Relaxed crystal structures

Sb2O2Se (Pnnm), relaxed in HSE06:
{"group": "Pnnm", "cell": {"a": 4.119, "b": 11.589, "c": 3.755}, "sites": [["Sb", "4g", 0.1622, 0.3524, 0], ["O", "4g", 0.446, 0.7513, 0], ["Se", "2a", 0, 0, 0]]}

Sb2O2S (Pnnm), relaxed in HSE06:
{"group": "Pnnm", "cell": {"a": 4.195, "b": 11.191, "c": 3.689}, "sites": [["Sb", "4g", 0.193, 0.3563, 0], ["O", "4g", 0.4231, 0.7497, 0], ["S", "2a", 0, 0, 0]]}

BiOI (P4/nmm), relaxed in HSE06:
{"group": "P4/nmm", "origin": 2, "cell": {"a": 3.985, "c": 10.077}, "sites": [["Bi", "2c", 0.25, 0.25, 0.1205], ["O", "2a", 0.75, 0.25, 0], ["I", "2c", 0.25, 0.25, 0.6949]]}
